Relaxed structures: Al0.5Ga0.5As0.875Sb0.125/In0.5Ga0.5As0.625P0.375 on GaAs(001)

Each layer is strained to the substrate's lattice, and an alloy is one quasirandom cell.

Bulk In0.5Ga0.5As0.625P0.375, strained in its (001) plane (10 As, 8 Ga, 8 In and 6 P atoms), relaxed in r2SCAN+rVV10:
32
Lattice="7.9917 0 0 0 7.9917 0 0 0 11.8411" pbc="T T T"
In 7.935 7.955 0.595
Ga 4.083 4.045 0.741
In 7.917 4.031 0.65
In 4.038 7.958 0.708
As 2.08 3.999 2.094
As 1.953 0.009 2.222
P 5.92 4.106 2.22
As 6.029 7.883 2.348
In 5.996 2.076 3.74
Ga 6.006 5.908 3.747
In 1.989 2.055 3.795
In 1.979 5.948 3.787
P 7.867 5.863 5.187
P 7.969 2.125 5.298
As 4.11 5.969 5.292
As 4.014 2.002 5.414
In 7.949 7.96 6.622
Ga 7.907 4.027 6.673
Ga 4.045 7.945 6.739
Ga 4.071 4.023 6.776
As 1.968 4.093 8.029
P 6.019 4.003 8.142
As 2.07 7.887 8.14
As 5.93 0.006 8.252
In 1.992 2.037 9.607
Ga 6.011 2.083 9.561
Ga 1.98 5.944 9.59
Ga 6.019 5.924 9.553
P 7.981 5.972 10.871
P 7.87 2.016 10.98
As 4.015 5.883 10.983
As 4.125 2.119 11.103

A superlattice of the two layers (12 Al, 36 As, 22 Ga, 14 In, 9 P and 3 Sb atoms), relaxed in r2SCAN:
96
Lattice="7.9917 0 0 0 7.9917 0 0 0 35.1082" pbc="T T T"
Ga 0.057 4.009 0.707
Al 7.97 7.976 0.738
Ga 3.915 4.011 0.792
Ga 4.013 7.967 0.858
As 1.963 4.003 2.226
As 1.963 7.975 2.2
As 6.028 7.99 2.244
Sb 6.008 3.989 2.266
Al 1.981 1.984 3.636
Ga 1.973 5.997 3.642
Al 6.002 1.889 3.766
Al 6.014 6.094 3.75
As 0.028 1.978 5.13
As 3.96 1.979 5.101
As 0.023 6.008 5.135
As 3.968 6.013 5.065
Al 0.002 3.994 6.525
Ga 3.986 4.022 6.483
Al 3.973 7.968 6.506
Al 0.018 7.989 6.552
As 2.012 4.012 7.928
As 5.975 4.015 7.92
As 2.016 7.97 7.925
As 5.973 7.968 7.916
Ga 2.075 1.983 9.288
Al 5.894 1.995 9.29
Ga 2.003 6.008 9.364
Ga 5.99 5.994 9.387
Sb 0.009 1.975 10.808
As 3.979 1.978 10.78
As 0.021 6.033 10.802
As 3.978 6.01 10.787
Ga 3.921 3.994 12.152
Ga 0.103 4.096 12.246
Ga 3.984 7.988 12.238
Al 0.015 7.898 12.382
As 2.04 4 13.696
Sb 5.977 4.01 13.692
As 5.949 7.975 13.716
As 2.049 7.983 13.752
Ga 2.065 5.968 15.144
Al 5.972 1.907 15.201
Al 2.038 2.018 15.156
Al 5.949 6.083 15.227
As 0.01 1.985 16.512
As 0.025 6.004 16.483
As 4.007 2.077 16.638
As 3.991 5.937 16.652
Ga 4.062 4.014 18.144
In 7.93 4.012 18.128
In 0.015 7.975 18.14
In 3.977 0.007 18.209
As 2.095 3.992 19.557
P 5.897 4.076 19.642
As 1.967 0.016 19.792
As 6.016 7.896 19.787
In 5.988 2.073 21.198
Ga 5.995 5.899 21.166
In 1.995 2.087 21.297
In 1.988 5.917 21.273
P 7.85 5.855 22.624
As 4.126 5.964 22.746
P 7.956 2.13 22.757
As 4.025 2.007 22.886
Ga 7.896 4.031 24.12
In 7.943 7.954 24.063
Ga 4.076 4.028 24.23
Ga 4.047 7.942 24.189
As 1.965 4.095 25.464
P 6.017 4.007 25.582
As 2.068 7.886 25.58
As 5.929 0.006 25.698
In 1.996 2.041 27.044
Ga 6.01 2.094 26.992
Ga 1.982 5.941 27.023
Ga 6.017 5.918 26.984
P 7.977 5.961 28.287
P 7.865 2.029 28.399
As 4.021 5.867 28.413
As 4.133 2.138 28.536
In 7.904 7.953 29.818
In 7.92 4.036 29.918
In 4.067 7.958 29.941
Ga 4.094 4.05 30.041
As 1.949 0.01 31.372
As 2.069 4.002 31.372
P 5.949 4.118 31.52
As 6.033 7.879 31.603
In 1.959 1.993 32.989
In 6.024 2.064 33.004
Ga 6.029 5.932 33.047
In 1.956 6.012 32.985
As 4.059 6 34.503
P 7.916 5.985 34.491
P 0.01 1.998 34.569
As 3.979 1.98 34.582
